Relaxed structures from a DFT study of the coincidence interface of Si-terminated CoSi2(111) with Al-terminated α-Al2O3(0001)

They can include metastable forms and reference structures, such as a clean host or a free molecule. Learned potentials proposed many of the starting structures, and made any amorphous part.

A slab (Al32Co21O48Si42), relaxed in r2SCAN with the first 143 atoms held:
143
Lattice="9.3964 3.255 0 -7.5171 6.51 0 0 0 30.4403" pbc="T T F"
Si 1.656 0.694 7.221
Si -3.972 3.943 7.225
Si -0.224 3.942 7.243
Si 7.309 3.944 7.244
Si -2.083 7.199 7.217
Si 1.67 7.208 7.231
Si 3.546 3.946 7.254
Co -2.099 2.866 7.917
Co 1.656 2.859 7.909
Co 5.432 2.861 7.904
Co -3.979 6.117 7.856
Co -0.204 6.113 7.896
Co 3.544 6.116 7.903
Co 1.673 9.371 7.894
Si 3.547 1.768 8.634
Si -0.223 1.77 8.665
Si -2.103 5.046 8.651
Si 1.666 5.026 8.657
Si 5.423 5.032 8.657
Si -0.202 8.284 8.664
Si 3.553 8.29 8.668
Si -3.977 6.133 10.144
Si 1.63 2.834 10.184
Si -2.123 2.899 10.183
Si 5.459 2.86 10.173
Si -0.21 6.123 10.162
Si 3.541 6.106 10.169
Si 1.687 9.346 10.177
Co 3.545 1.789 10.938
Co -0.267 1.749 10.993
Co 1.649 5.006 11
Co 5.429 5.041 11.007
Co -2.1 5.103 10.97
Co -0.177 8.264 10.997
Co 3.584 8.264 11.004
Si 3.557 3.923 11.597
Si 1.672 0.692 11.675
Si -0.306 3.902 11.658
Si 7.27 3.912 11.734
Si 1.724 7.178 11.684
Si -2.108 7.299 11.735
Si -3.922 3.962 11.781
Si 3.486 1.956 13.244
Si 1.249 4.915 13.217
Si -2.108 5.338 13.225
Si -0.366 1.63 13.302
Si -5.714 4.967 13.322
Si 5.437 5.089 13.304
Si -0.029 8.074 13.253
Co 3.278 4.293 13.85
Co 1.665 0.697 13.925
Co -0.611 3.847 14.004
Co 1.888 6.896 14.003
Co 7.1 3.63 14.069
Co -3.658 3.971 14.165
Co -2.083 7.59 14.164
Si 1.486 2.866 14.525
Si -3.903 6.245 14.627
Si 1.728 9.215 14.57
Si -0.275 6.119 14.74
Si 4.997 3.237 14.929
Si -2.111 2.43 15.015
Si 3.839 6.198 14.996
O 4.746 3.241 16.639
Al -3.654 3.75 16.563
O 4.175 6.002 16.736
Al -2.908 7.876 16.656
O -2.274 2.549 16.763
Al -0.05 0.116 16.949
Al 0.88 5.197 16.87
O 2.126 3.979 17.268
O 3.011 1.214 17.379
O 0.335 1.805 17.374
O 7.685 2.971 17.537
O -0.667 4.627 17.455
O -3.402 5.189 17.462
O -6.306 5.488 17.486
O 1.316 6.79 17.492
O -1.574 7.153 17.498
Al 3.786 4.436 17.892
Al -0.872 2.966 18.087
Al -4.767 6.132 18.224
Al -0.049 7.766 18.204
Al 1.869 2.341 18.377
Al -1.881 5.613 18.537
Al 2.687 7.332 18.663
Al 6.757 3.836 18.855
O 5.31 4.946 19.079
O 3.528 3.037 19.295
O 0.522 3.375 19.439
O -2.101 3.813 19.382
O 2.697 5.536 19.353
O 1.674 0.611 19.511
O -1.189 1.404 19.502
O -5.013 4.58 19.451
O -0.284 6.281 19.533
O -3.272 6.624 19.531
O 6.333 2.23 19.554
O 1.403 8.31 19.577
Al -3.749 3.411 20.219
Al 4.643 1.789 20.277
Al 0.946 5.036 20.253
Al 0.063 0.188 20.364
Al 3.717 4.486 20.615
Al -0.917 2.887 20.708
Al -4.674 6.129 20.758
Al -0.007 7.736 20.791
O 4.933 3.331 21.549
O 2.127 4.063 21.54
O 4.249 6.084 21.499
O 3.25 1.282 21.616
O 0.276 1.676 21.642
O -2.574 2.408 21.553
O -0.501 4.512 21.601
O -3.478 4.907 21.591
O 1.236 6.555 21.621
O 7.935 2.901 21.673
O -6.325 5.677 21.652
O -1.637 7.301 21.677
Al 1.885 2.317 22.618
Al 6.588 3.961 22.627
Al -1.875 5.579 22.62
Al 2.804 7.216 22.623
Al -3.737 3.402 22.839
Al 4.691 1.762 22.908
Al 0.949 5.052 22.882
Al -0.011 0.159 22.963
O -5.06 4.407 23.649
Al 3.785 4.488 23.577
O 5.417 5.028 23.645
O 2.513 5.648 23.639
O 1.546 0.765 23.723
O -1.304 1.207 23.722
O 6.216 2.415 23.704
O 3.394 2.814 23.663
Al -0.914 2.884 23.697
O 0.728 3.408 23.671
O -2.206 4.019 23.661
Al -4.714 6.095 23.731
O -0.355 6.065 23.697
O -3.079 6.628 23.699
Al -0.025 7.759 23.723
O 1.627 8.27 23.724

A slab (Al32Co22O48Si44), relaxed in r2SCAN with the first 146 atoms held:
146
Lattice="9.3964 3.255 0 -7.5171 6.51 0 0 0 30.4403" pbc="T T F"
Si 1.619 1.358 6.744
Si -4.041 4.615 6.73
Si -0.269 4.603 6.727
Si 3.493 4.613 6.723
Si 7.261 4.612 6.743
Si -2.138 7.875 6.731
Si 1.609 7.878 6.749
Co -0.257 0.28 7.431
Co -2.158 3.527 7.391
Co 1.619 3.528 7.393
Co 5.376 3.54 7.395
Co -4.016 6.79 7.399
Co -0.264 6.773 7.408
Co 3.474 6.779 7.404
Si 3.502 2.448 8.2
Si -0.268 2.453 8.192
Si -5.896 5.698 8.199
Si -2.148 5.695 8.189
Si 1.609 5.688 8.217
Si 5.359 5.706 8.203
Si -0.264 8.954 8.175
Si -0.261 0.276 9.707
Si -2.17 3.524 9.661
Si 1.633 3.514 9.668
Si 5.373 3.554 9.671
Si -4.018 6.798 9.673
Si -0.262 6.767 9.676
Si 3.462 6.773 9.678
Co -0.277 2.479 10.507
Co 3.521 2.459 10.527
Co -5.875 5.688 10.514
Co -2.149 5.687 10.52
Co 5.341 5.722 10.537
Co -0.282 8.934 10.48
Co 1.6 5.662 10.565
Si 1.612 1.371 11.219
Si -0.267 4.607 11.239
Si 7.24 4.619 11.217
Si 1.629 7.856 11.24
Si -4.033 4.607 11.275
Si 3.49 4.615 11.298
Si -2.156 7.861 11.29
Si -2.128 5.659 12.689
Si -0.276 8.889 12.685
Si -0.302 2.492 12.779
Si 3.511 2.467 12.788
Si -5.899 5.689 12.774
Si 1.592 5.659 12.844
Si 5.337 5.715 12.805
Co 1.569 1.422 13.5
Co 7.226 4.582 13.486
Co 1.663 7.855 13.535
Co -2.203 7.742 13.82
Co 3.498 4.595 13.873
Co -3.931 4.593 13.989
Co -0.368 4.71 14.087
Si -4.227 6.845 14.148
Si -0.242 0.301 14.186
Si 1.553 3.517 14.199
Si 5.404 3.508 14.166
Si 3.494 6.807 14.207
Si -2.113 3.34 14.274
Si -0.128 6.869 14.337
Co -0.23 9.002 14.925
Si -2.301 5.762 15.106
Si 3.691 4.416 16.103
Al -2.571 8.212 16.216
Al 0.68 4.805 16.422
Al -3.826 3.542 16.457
Al 9.339 3.285 16.7
O -2.713 6.41 16.702
O 3.528 2.825 16.812
O 5.133 4.996 16.871
O 2.473 5.325 16.905
O 6.335 2.255 17.186
O -1.312 1.163 17.301
O 0.585 3.234 17.287
O -2.225 3.804 17.278
O -0.227 6.021 17.341
O -5.927 7.055 17.266
O 1.539 8.14 17.335
O 4.283 7.668 17.364
Al 2.006 2.247 17.849
Al 6.434 3.925 17.924
Al 2.726 6.881 17.909
Al -1.824 5.445 18.032
Al -0.938 2.693 18.26
Al -0.007 7.666 18.276
Al -4.998 5.964 18.463
O 3.004 1.244 19.196
O -3.44 5.078 19.265
O 6.715 5.267 19.255
O 1.412 6.551 19.31
O -1.67 6.95 19.26
O 0.312 1.683 19.403
O 7.612 2.783 19.366
O 5.031 3.32 19.387
O 2.106 3.709 19.392
O -0.85 4.434 19.354
O 3.949 6.131 19.46
O 3.025 8.705 19.524
Al -3.691 3.353 19.894
Al 9.193 3.315 20.134
Al 0.792 4.939 20.078
Al -2.885 8.099 20.077
Al 3.684 4.384 20.171
Al 1.704 2.208 20.509
Al 6.499 3.743 20.57
Al -1.977 5.491 20.594
Al 2.726 7.192 20.569
O 3.434 2.769 21.39
O -2.576 3.807 21.368
O 2.425 5.342 21.393
O -0.286 5.893 21.426
O 6.073 2.159 21.533
O 0.55 3.376 21.517
O 8.086 4.267 21.492
O 5.118 4.896 21.451
O -3.163 6.698 21.451
O 1.517 8.326 21.536
O 1.463 0.765 21.685
O 4.118 7.58 21.776
Al -1.05 2.713 22.495
Al -0.047 7.605 22.497
Al -4.803 6.06 22.619
Al 0.844 4.872 22.745
Al 5.493 6.559 22.71
Al 4.68 1.633 22.769
Al 3.668 4.342 22.84
Al 9.268 3.293 22.86
Al 1.727 2.096 23.276
O 1.205 6.533 23.429
Al 2.848 7.173 23.35
O -2.605 2.256 23.467
O -0.738 4.297 23.513
O 3.141 1.097 23.568
O 0.058 1.69 23.601
O 2.104 3.802 23.56
Al 6.501 3.815 23.575
O -3.601 4.935 23.565
O -1.553 7.102 23.575
O 0.232 9.155 23.614
O 4.874 3.251 23.65
Al -1.977 5.453 23.704
O -6.326 5.617 23.684
O 4.029 5.909 23.664

A slab (Al32Co22O48Si44), relaxed in r2SCAN with the first 146 atoms held:
146
Lattice="9.3964 3.255 0 -7.5171 6.51 0 0 0 30.4403" pbc="T T F"
Si -3.809 3.848 6.633
Si -5.692 7.083 6.638
Si -0.05 3.847 6.641
Si 3.704 3.846 6.625
Si 7.464 3.851 6.649
Si -1.931 7.107 6.635
Si 1.819 7.09 6.643
Co 1.83 2.746 7.289
Co -1.93 2.773 7.318
Co 5.583 2.768 7.302
Co -3.802 6.015 7.306
Co -0.063 6.013 7.315
Co 3.707 6.015 7.288
Co 1.821 9.255 7.319
Si -0.053 1.668 8.092
Si 3.709 1.674 8.113
Si -5.684 4.927 8.107
Si -1.933 4.933 8.142
Si 1.827 4.923 8.089
Si 5.586 4.937 8.112
Si -0.063 8.184 8.12
Si 1.826 2.75 9.569
Si -1.931 2.772 9.596
Si 5.576 2.77 9.581
Si -3.798 6.021 9.587
Si -0.058 6.014 9.597
Si 3.707 6.017 9.571
Si 1.824 9.252 9.595
Co -0.055 1.665 10.397
Co 3.711 1.679 10.435
Co -5.667 4.927 10.42
Co 1.826 4.918 10.383
Co 5.584 4.945 10.43
Co -0.083 8.181 10.442
Co -1.932 4.94 10.483
Si 1.826 7.094 11.139
Si -0.047 3.844 11.188
Si 7.453 3.839 11.169
Si -3.8 3.853 11.22
Si 3.702 3.851 11.167
Si -5.68 7.093 11.174
Si -1.947 7.103 11.236
Si -0.057 1.64 12.59
Si 1.809 4.934 12.631
Si 3.687 1.666 12.687
Si -5.656 4.939 12.67
Si 5.595 4.958 12.676
Si -0.092 8.168 12.708
Si -1.921 4.961 12.764
Co 1.816 7.101 13.441
Co -0.001 3.827 13.558
Co 7.426 3.848 13.607
Co 3.714 3.874 13.606
Co -5.679 7.065 13.591
Co -3.789 3.813 13.726
Co -2 7.139 13.734
Si 1.843 2.736 14.048
Si 3.664 6.093 13.994
Si -1.88 2.824 14.118
Si 5.594 2.774 14.073
Si -0.04 6.025 14.124
Si 1.839 9.185 14.08
Si -3.833 5.981 14.152
Co -0.094 1.575 14.854
Si 3.745 4.092 15.691
Si 7.567 3.865 15.831
Al -3.602 3.255 16.151
Al -6.047 6.805 16.157
Al -2.794 7.675 16.213
Al 0.84 5.036 16.336
O 4.567 2.991 16.736
O 2.363 4.072 16.713
O 4.38 5.438 16.69
O 7.076 5.117 17.005
O -4.446 7.26 17.023
O 7.444 2.732 17.082
O -6.04 5.235 17.102
O 0.675 1.649 17.188
O -0.528 4.277 17.188
O -3.242 4.647 17.184
O 1.312 6.57 17.167
O -1.575 6.842 17.199
Al -0.726 2.629 17.877
Al -0.059 7.536 17.863
Al -4.496 5.645 17.971
Al 3.785 4.224 18.053
Al -1.758 5.256 18.201
Al 2.7 7.169 18.233
Al 1.901 1.894 18.53
Al 6.75 3.707 18.536
O -1.106 1.104 19.249
O 3.466 2.7 19.161
O -1.996 3.521 19.207
O 5.272 4.659 19.156
O 2.696 5.229 19.171
O -3.242 6.305 19.25
O 4.424 7.534 19.209
O 1.427 8.079 19.215
O -1.137 8.516 19.248
O 0.617 3.087 19.272
O -0.24 6.007 19.258
O -5.807 6.799 19.341
Al 0.997 4.801 20.015
Al 5.706 6.4 20.017
Al -2.778 7.971 20.042
Al 1.932 9.643 20.111
Al -0.883 2.614 20.497
Al -4.66 5.837 20.533
Al 0.036 7.464 20.488
Al 3.79 4.234 20.579
O 0.309 1.404 21.431
O 4.988 3.019 21.362
O 2.17 3.786 21.382
O -0.459 4.238 21.389
O -3.446 4.625 21.362
O 6.859 5.376 21.367
O 4.257 5.854 21.366
O 1.276 6.286 21.368
O -1.61 7.032 21.379
O -4.223 7.501 21.394
O 3.096 8.636 21.42
O 0.468 9.115 21.407
Al 1.922 2.047 22.42
Al 6.622 3.674 22.404
Al -1.833 5.298 22.377
Al 2.86 6.936 22.398
Al 0.985 4.765 22.658
Al 5.684 6.38 22.652
Al -2.785 8.013 22.665
Al 1.92 9.642 22.719
Al -0.885 2.592 23.447
O -2.17 3.742 23.442
O -0.32 5.797 23.445
O 3.439 2.537 23.478
O 0.756 3.127 23.471
Al 3.8 4.219 23.539
O 8.129 4.164 23.487
O 5.438 4.741 23.462
O 2.531 5.378 23.463
Al -4.655 5.833 23.517
O -3.018 6.361 23.455
O -5.924 6.998 23.496
O 4.384 7.405 23.463
Al 0.034 7.481 23.47
O 1.678 7.995 23.49
O -1.247 8.634 23.462

A slab (Al32Co22O48Si44), relaxed in r2SCAN with the first 146 atoms held:
146
Lattice="9.3964 3.255 0 -7.5171 6.51 0 0 0 30.4403" pbc="T T F"
Si -0.076 0.647 6.673
Si 3.668 7.186 6.658
Si 5.534 3.887 6.645
Si -1.951 3.914 6.659
Si 1.782 3.902 6.678
Si -3.847 7.166 6.682
Si -0.08 7.158 6.671
Co 7.422 2.831 7.315
Co -1.966 6.074 7.345
Co 1.811 6.083 7.343
Co 5.548 6.069 7.263
Co -0.091 2.817 7.364
Co 3.661 2.818 7.351
Co -5.718 6.087 7.372
Si -1.968 1.737 8.114
Si -3.841 4.985 8.103
Si -0.074 4.999 8.127
Si 3.671 4.986 8.119
Si -1.968 8.242 8.121
Si 1.785 8.258 8.123
Si 1.786 1.743 8.166
Si 5.553 6.063 9.498
Si -0.079 2.825 9.639
Si 3.643 2.817 9.619
Si 7.419 2.822 9.584
Si -5.723 6.093 9.644
Si -1.958 6.068 9.617
Si 1.811 6.1 9.618
Co -3.842 4.909 10.445
Co -0.037 5.023 10.43
Co -1.984 8.221 10.446
Co 1.753 8.299 10.436
Co -2.01 1.745 10.465
Co 1.791 1.75 10.516
Co 3.72 5.005 10.476
Si 5.556 3.829 11.068
Si -1.87 3.944 11.125
Si 3.575 7.209 11.143
Si 1.792 3.921 11.247
Si -3.861 7.15 11.215
Si -0.08 7.173 11.207
Si -0.081 0.674 11.258
Co 5.55 5.984 11.997
Si -1.854 1.699 12.717
Si 3.585 4.942 12.74
Si -0.089 5.012 12.694
Si -3.849 5.119 12.66
Si -1.979 8.3 12.693
Si 1.821 8.287 12.717
Si 1.76 1.734 12.824
Co -1.998 3.848 13.402
Co 3.733 7.137 13.419
Co -3.794 7.247 13.631
Co 1.721 3.978 13.709
Co -0.094 7.246 13.656
Co -0.111 0.605 13.761
Si 7.191 2.987 14.117
Si -1.918 5.996 14.066
Si 1.827 6.153 14.058
Si -0.119 2.842 14.177
Si 3.687 2.899 14.197
Si -5.716 6.046 14.243
Si 5.542 6.054 14.337
Co -3.774 5.008 14.91
Si 5.417 3.868 15.425
Si -0.083 7.472 15.776
Al -3.221 7.426 15.998
Al 0.839 4.628 16.386
Al -7.354 6.53 16.398
Al -3.796 3.319 16.766
O 0.842 6.448 16.798
O -1.514 7.299 16.752
O 0.456 8.837 16.765
O 5.135 3.65 17.088
O 3.035 1.097 17.185
O 0.348 1.616 17.204
O 2.141 3.759 17.203
O -0.742 4.335 17.201
O -3.405 5.036 17.193
O 6.875 5.434 17.301
O 3.968 6.101 17.301
O 3.124 8.642 17.287
Al -0.906 2.679 17.952
Al 3.635 4.428 17.958
Al -4.736 6.036 18.044
Al 1.877 2.189 18.227
Al -0.035 7.657 18.152
Al -1.896 5.304 18.408
Al 2.955 7.168 18.44
Al 6.444 4.038 18.489
O 6.354 2.216 19.17
O 3.502 2.94 19.229
O -0.359 6.17 19.227
O -1.27 1.22 19.283
O 0.46 3.234 19.291
O 2.545 5.444 19.267
O -3.207 6.514 19.261
O -5.831 7.021 19.327
O 1.411 8.098 19.258
O -2.135 3.75 19.367
O -4.951 4.551 19.365
O 5.157 4.955 19.391
Al 4.688 1.694 20.033
Al 0.002 0.068 20.101
Al 0.926 4.906 20.076
Al -3.768 3.337 20.222
Al -0.943 2.773 20.556
Al 3.75 4.401 20.563
Al -4.697 6.053 20.595
Al 0.016 7.643 20.659
O 3.265 1.181 21.42
O 0.249 1.568 21.443
O 7.951 2.781 21.431
O 4.975 3.213 21.438
O 2.111 3.955 21.417
O -0.515 4.431 21.439
O 1.194 6.443 21.438
O -1.64 7.233 21.411
O -2.571 2.329 21.501
O -3.501 4.849 21.502
O -6.356 5.571 21.454
O 4.174 6.054 21.5
Al 1.877 2.236 22.432
Al 6.572 3.863 22.47
Al -1.886 5.49 22.465
Al 2.818 7.114 22.477
Al 0 0.056 22.73
Al 4.697 1.704 22.692
Al 0.929 4.948 22.716
Al -3.764 3.322 22.815
O 1.55 0.679 23.508
O 6.236 2.304 23.524
O 3.387 2.724 23.5
Al -0.945 2.763 23.502
O 0.694 3.298 23.498
O 8.092 4.329 23.533
Al 3.747 4.406 23.533
O 2.463 5.558 23.529
O -0.372 5.983 23.525
O -3.051 6.578 23.517
O 1.628 8.18 23.538
O -2.208 3.94 23.559
O 5.392 4.923 23.564
Al -4.687 6.038 23.562
O 4.325 7.612 23.578
Al -0.01 7.661 23.626

A slab (Al32Co36O48Si72), relaxed in r2SCAN with the first 188 atoms held:
188
Lattice="9.3964 3.255 0 -7.5171 6.51 0 0 0 33.0956" pbc="T T F"
Si -1.941 2.736 5.131
Si 1.817 9.246 5.129
Si 1.817 2.735 5.129
Si 5.576 2.736 5.132
Si -3.821 5.991 5.13
Si -0.062 5.992 5.132
Si 3.697 5.99 5.128
Co -0.062 1.65 5.78
Co 3.696 1.65 5.782
Co -1.941 4.906 5.785
Co 1.817 4.905 5.778
Co 5.577 4.906 5.782
Co -0.063 8.162 5.784
Co 3.697 8.16 5.778
Si -3.821 3.821 6.543
Si -0.062 3.82 6.543
Si 3.696 3.821 6.541
Si 7.456 3.821 6.545
Si -5.701 7.075 6.543
Si -1.941 7.076 6.543
Si 1.817 7.076 6.543
Si 3.696 1.649 8.066
Si -0.061 1.65 8.066
Si -1.941 4.906 8.069
Si 1.817 4.906 8.063
Si 5.577 4.905 8.067
Si -0.062 8.162 8.068
Si 3.696 8.159 8.063
Co -3.82 3.821 8.848
Co -0.061 3.821 8.847
Co 3.697 3.82 8.845
Co -5.7 7.072 8.848
Co -1.941 7.077 8.849
Co 1.816 7.075 8.847
Co 7.457 3.823 8.852
Si -1.941 2.738 9.599
Si 1.818 2.734 9.587
Si 5.576 2.737 9.593
Si -3.819 5.99 9.596
Si -0.063 5.99 9.598
Si 3.696 5.99 9.588
Si 1.816 9.243 9.598
Si -0.062 3.824 11.149
Si 3.696 3.82 11.146
Si -5.699 7.066 11.15
Si 1.814 7.071 11.148
Si -3.818 3.823 11.151
Si 7.457 3.824 11.155
Si -1.941 7.08 11.151
Co -1.94 2.745 11.907
Co 1.819 2.728 11.888
Co 5.576 2.741 11.898
Co -3.814 5.991 11.902
Co -0.07 5.992 11.903
Co 3.699 5.99 11.889
Co 1.815 9.236 11.905
Si -0.062 1.647 12.654
Si 3.698 1.65 12.675
Si -1.94 4.909 12.702
Si 1.816 4.904 12.652
Si 5.577 4.91 12.676
Si -0.068 8.16 12.684
Si 3.702 8.158 12.669
Si -1.942 2.75 14.2
Si 1.816 2.728 14.181
Si 5.57 2.743 14.191
Si -3.806 5.997 14.196
Si -0.069 5.99 14.2
Si 3.7 5.994 14.184
Si 1.814 9.226 14.197
Co 1.817 4.898 14.941
Co -0.066 1.64 14.951
Co 3.7 1.655 14.991
Co -1.941 4.916 15.038
Co 5.578 4.919 14.988
Co -0.088 8.157 15.002
Co 3.72 8.159 14.979
Si -0.056 3.819 15.731
Si 3.692 3.828 15.718
Si 7.446 3.813 15.725
Si -5.693 7.069 15.723
Si 1.817 7.072 15.695
Si -3.808 3.829 15.772
Si -1.955 7.079 15.787
Si -0.067 1.613 17.142
Si 3.676 1.64 17.244
Si -5.673 4.913 17.229
Si 1.799 4.908 17.191
Si 5.59 4.934 17.236
Si -1.929 4.934 17.321
Si -0.094 8.137 17.27
Co 1.81 7.07 17.992
Co -0.013 3.794 18.084
Co 7.418 3.82 18.145
Co 3.708 3.85 18.142
Co -5.694 7.042 18.121
Co -3.8 3.792 18.256
Co -2.009 7.114 18.262
Si 3.659 6.068 18.534
Si 1.832 2.712 18.579
Si 5.586 2.747 18.607
Si 1.829 9.16 18.624
Si -1.89 2.797 18.657
Si -3.845 5.961 18.685
Si -0.05 5.994 18.668
Co -0.103 1.551 19.406
Si 3.735 4.065 20.227
Si 7.56 3.842 20.372
Al -3.609 3.23 20.686
Al -6.059 6.781 20.695
Al -2.804 7.65 20.75
Al 0.83 5.018 20.875
O 2.353 4.05 21.249
O 4.371 5.413 21.222
O 4.558 2.966 21.272
O 7.063 5.094 21.546
O 7.432 2.709 21.623
O -4.456 7.237 21.559
O 3.346 8.468 21.642
O 0.665 1.629 21.728
O -0.537 4.255 21.728
O -3.252 4.623 21.72
O 1.303 6.549 21.71
O -1.585 6.818 21.737
Al -0.737 2.607 22.414
Al -0.071 7.514 22.403
Al -4.505 5.622 22.507
Al 3.773 4.203 22.589
Al -1.768 5.232 22.739
Al 2.689 7.149 22.775
Al 1.89 1.873 23.071
Al 6.738 3.685 23.074
O 3.455 2.678 23.698
O -2.007 3.5 23.746
O 5.26 4.637 23.693
O 2.686 5.207 23.709
O 4.413 7.512 23.747
O -1.118 1.082 23.788
O 0.606 3.065 23.812
O -0.251 5.985 23.798
O -3.253 6.282 23.788
O 1.416 8.058 23.757
O -1.148 8.494 23.788
O -5.819 6.779 23.88
Al 0.986 4.78 24.554
Al 5.695 6.378 24.556
Al -2.789 7.949 24.58
Al 1.92 9.622 24.651
Al -0.894 2.592 25.035
Al 0.025 7.443 25.027
Al 3.779 4.212 25.116
Al -4.671 5.815 25.071
O 4.976 2.998 25.901
O 2.159 3.764 25.92
O -0.47 4.217 25.929
O -3.458 4.603 25.901
O 6.848 5.355 25.905
O 4.245 5.832 25.905
O 1.265 6.264 25.907
O -1.621 7.01 25.919
O -4.234 7.48 25.931
O 0.457 9.094 25.947
O 0.297 1.383 25.971
O 3.085 8.615 25.96
Al 6.611 3.652 26.943
Al -1.844 5.276 26.916
Al 2.849 6.915 26.937
Al 1.911 2.025 26.959
Al 0.974 4.743 27.197
Al 5.673 6.358 27.19
Al -2.796 7.991 27.204
Al 1.909 9.62 27.258
O 3.428 2.515 28.017
Al -0.896 2.57 27.984
O 0.745 3.105 28.01
O -2.181 3.72 27.981
O 8.117 4.142 28.026
O 5.427 4.719 28.001
O 2.519 5.357 28.002
O -0.332 5.775 27.984
O -3.029 6.34 27.993
O -5.936 6.976 28.034
O 4.372 7.383 28.002
Al 0.023 7.459 28.008
O 1.667 7.973 28.029
O -1.259 8.612 28.001
Al 3.789 4.197 28.075
Al -4.666 5.811 28.053

A slab (Al32Co36O48Si72), relaxed in r2SCAN with the first 188 atoms held:
188
Lattice="9.3964 3.255 0 -7.5171 6.51 0 0 0 33.1635" pbc="T T F"
Si -0.274 0.274 5.124
Si -2.155 3.53 5.131
Si 1.605 3.529 5.128
Si 5.364 3.53 5.126
Si -4.033 6.785 5.13
Si -0.275 6.784 5.13
Si 3.483 6.785 5.129
Co -0.274 2.445 5.777
Co 3.484 2.446 5.779
Co -5.912 5.7 5.778
Co -2.154 5.7 5.788
Co 1.605 5.699 5.783
Co 5.363 5.7 5.781
Co -0.275 8.954 5.775
Si 1.604 1.359 6.542
Si -4.035 4.615 6.542
Si -0.274 4.614 6.539
Si 3.484 4.615 6.541
Si 7.244 4.614 6.54
Si -2.153 7.871 6.542
Si 1.604 7.871 6.543
Si -0.273 2.443 8.063
Si 3.484 2.445 8.064
Si -5.915 5.7 8.064
Si -2.155 5.7 8.072
Si 1.606 5.701 8.067
Si 5.364 5.7 8.066
Si -0.274 8.956 8.061
Co 1.605 1.358 8.846
Co -4.037 4.615 8.848
Co -0.273 4.614 8.845
Co 3.485 4.616 8.847
Co 7.245 4.614 8.843
Co -2.153 7.871 8.847
Co 1.603 7.871 8.848
Si -0.273 0.275 9.603
Si -2.156 3.53 9.586
Si 1.606 3.528 9.591
Si 5.365 3.532 9.591
Si -4.032 6.785 9.592
Si -0.275 6.783 9.592
Si 3.481 6.785 9.596
Si 1.608 1.36 11.146
Si -0.274 4.609 11.147
Si 3.484 4.615 11.147
Si 7.248 4.614 11.143
Si -2.15 7.874 11.148
Si 1.603 7.874 11.148
Si -4.044 4.614 11.151
Co -0.268 0.28 11.913
Co -2.16 3.527 11.888
Co 1.609 3.528 11.896
Co 5.366 3.539 11.895
Co -4.029 6.787 11.898
Co -0.272 6.778 11.898
Co 3.471 6.781 11.905
Si -0.273 8.955 12.648
Si 3.491 2.447 12.673
Si -0.276 2.451 12.668
Si -5.908 5.699 12.672
Si -2.155 5.697 12.666
Si 1.602 5.692 12.693
Si 5.357 5.704 12.678
Si -0.267 0.279 14.207
Si -2.175 3.523 14.172
Si 1.623 3.517 14.183
Si 5.366 3.553 14.184
Si -4.025 6.798 14.186
Si -0.268 6.769 14.181
Si 3.456 6.776 14.193
Co -0.288 8.934 14.942
Co -0.285 2.481 14.979
Co 3.511 2.458 14.994
Co -5.882 5.69 14.983
Co -2.155 5.687 14.98
Co 1.591 5.666 15.034
Co 5.337 5.722 15.004
Si 1.601 1.372 15.688
Si -0.272 4.609 15.73
Si 7.235 4.614 15.683
Si 1.617 7.862 15.705
Si -4.039 4.609 15.755
Si 3.483 4.617 15.766
Si -2.157 7.866 15.752
Si -2.13 5.668 17.144
Si -0.263 8.906 17.15
Si -0.307 2.483 17.249
Si -5.91 5.703 17.243
Si 3.503 2.469 17.256
Si 1.592 5.673 17.313
Si 5.338 5.714 17.272
Co 7.22 4.585 17.948
Co 1.565 1.427 17.966
Co 1.661 7.862 17.994
Co 3.496 4.601 18.311
Co -2.206 7.744 18.253
Co -3.931 4.603 18.414
Co -0.367 4.713 18.514
Si -0.256 0.302 18.629
Si 1.554 3.52 18.646
Si 5.402 3.509 18.613
Si -4.23 6.854 18.6
Si -2.116 3.344 18.728
Si 3.491 6.815 18.656
Si -0.131 6.876 18.786
Co -0.247 9.001 19.392
Si -2.299 5.765 19.543
Si 3.694 4.417 20.543
Al -2.561 8.215 20.653
Al -3.82 3.54 20.899
Al 0.684 4.807 20.861
Al 9.341 3.284 21.14
O -2.708 6.412 21.14
O 3.535 2.825 21.251
O 5.136 4.998 21.313
O 2.477 5.326 21.346
O 6.341 2.255 21.631
O -1.307 1.165 21.744
O 0.591 3.235 21.726
O -2.22 3.805 21.718
O -5.924 7.054 21.705
O -0.222 6.021 21.782
O 4.288 7.668 21.801
O 1.545 8.14 21.779
Al 2.011 2.247 22.285
Al 2.731 6.88 22.35
Al 6.438 3.927 22.366
Al -1.82 5.446 22.471
Al -0.932 2.694 22.7
Al -0.001 7.667 22.719
Al -4.994 5.964 22.902
O 3.008 1.245 23.633
O -3.436 5.078 23.703
O 6.72 5.269 23.695
O -1.665 6.951 23.7
O 0.317 1.684 23.843
O 7.617 2.785 23.808
O 5.037 3.322 23.827
O 2.111 3.711 23.832
O -0.845 4.435 23.793
O 1.416 6.552 23.752
O 3.953 6.133 23.899
O 3.031 8.706 23.965
Al -3.687 3.354 24.335
Al 0.797 4.939 24.517
Al -2.881 8.1 24.516
Al 9.199 3.317 24.574
Al 3.689 4.386 24.61
Al 1.71 2.21 24.947
Al 6.505 3.745 25.01
Al -1.972 5.493 25.033
Al 2.731 7.193 25.009
O 3.439 2.77 25.828
O -2.572 3.809 25.807
O 2.431 5.344 25.834
O 8.091 4.269 25.933
O 5.123 4.898 25.89
O -0.281 5.895 25.865
O -3.158 6.7 25.89
O 6.079 2.162 25.973
O 0.555 3.378 25.956
O 1.523 8.328 25.976
O 1.467 0.767 26.123
O 4.123 7.582 26.215
Al -1.045 2.715 26.935
Al -0.042 7.607 26.937
Al -4.798 6.063 27.058
Al 4.684 1.635 27.207
Al 0.849 4.875 27.184
Al 5.498 6.562 27.151
Al 9.273 3.295 27.301
Al 3.672 4.346 27.28
Al 1.732 2.099 27.714
Al 2.852 7.176 27.789
O -2.6 2.259 27.906
O 1.21 6.535 27.869
O 3.146 1.099 28.006
O 0.063 1.693 28.04
O 2.109 3.804 27.999
Al 6.506 3.817 28.015
O -0.733 4.299 27.953
O -3.597 4.939 28.005
O -1.549 7.105 28.014
O 4.879 3.254 28.089
Al -1.972 5.455 28.143
O -6.32 5.619 28.124
O 4.034 5.913 28.104
O 0.237 9.157 28.055
